Relaxed surfaces of Li5Sr3Cd2 (Cmmm)

Miller indices refer to the conventional cell with roughly a = 10.3 Å, b = 13.6 Å, c = 4.5 Å. A slab's termination, or an adsorbate's site, needn't be the most stable one. Unless it was free, the lattice is the bulk crystal's, which may come from another functional.

A (110) slab (8 Cd, 20 Li and 12 Sr atoms, net moment 1.5 μB), relaxed in r2SCAN+rVV10:
40
Lattice="4.5491 0 0 0 16.9471 0 0 0 31.3235" pbc="T T F"
Sr 0 2.632 7.4
Li 2.275 8.88 8.584
Li 2.275 16.92 8.596
Sr 0 5.97 10.039
Sr 0 14.168 10.097
Cd 0 0.796 10.156
Li 2.275 2.763 10.193
Cd 0 9.476 10.31
Li 2.275 11.255 10.511
Li 2.275 8.461 11.636
Li 2.275 16.854 11.562
Li 2.275 5.641 12.884
Li 2.275 14.068 12.899
Cd 0 16.011 12.941
Cd 0 7.586 13.033
Sr 0 2.496 13.139
Sr 0 10.954 13.452
Li 2.275 16.904 14.726
Li 2.275 8.329 14.798
Sr 0 5.604 15.634
Sr 0 14.244 15.69
Li 2.275 11.519 16.526
Li 2.275 2.943 16.598
Sr 0 8.894 17.871
Sr 0 0.405 18.185
Cd 0 12.262 18.291
Cd 0 3.837 18.383
Li 2.275 5.779 18.424
Li 2.275 14.206 18.44
Li 2.275 11.387 19.687
Li 2.275 2.993 19.762
Li 2.275 8.592 20.813
Cd 0 10.371 21.014
Li 2.275 0.137 21.131
Cd 0 2.104 21.167
Sr 0 5.68 21.227
Sr 0 13.878 21.284
Li 2.275 2.927 22.727
Li 2.275 10.967 22.739
Sr 0 0.269 23.923

A (110) slab (4 Cd, 10 Li and 6 Sr atoms, net moment 1.1 μB), relaxed in r2SCAN+rVV10 with the first 9 atoms held:
20
Lattice="4.5491 0 0 0 8.4736 0 0 0 30.4217" pbc="T T F"
Li 2.275 5.632 12.876
Cd 0 7.566 12.978
Sr 0 2.469 13.409
Li 2.275 8.323 14.76
Sr 0 5.687 15.662
Li 2.275 3.051 16.563
Sr 0 0.432 17.915
Cd 0 3.808 18.345
Li 2.275 5.742 18.447
Sr 0 2.687 7.485
Li 2.275 0.12 8.661
Sr 0 5.888 10.084
Cd 0 0.937 10.299
Li 2.275 2.82 10.342
Li 2.275 8.471 11.656
Li 2.275 2.95 19.737
Li 2.275 0.075 20.864
Cd 0 1.953 21.028
Sr 0 5.496 21.276
Li 2.275 2.538 22.749
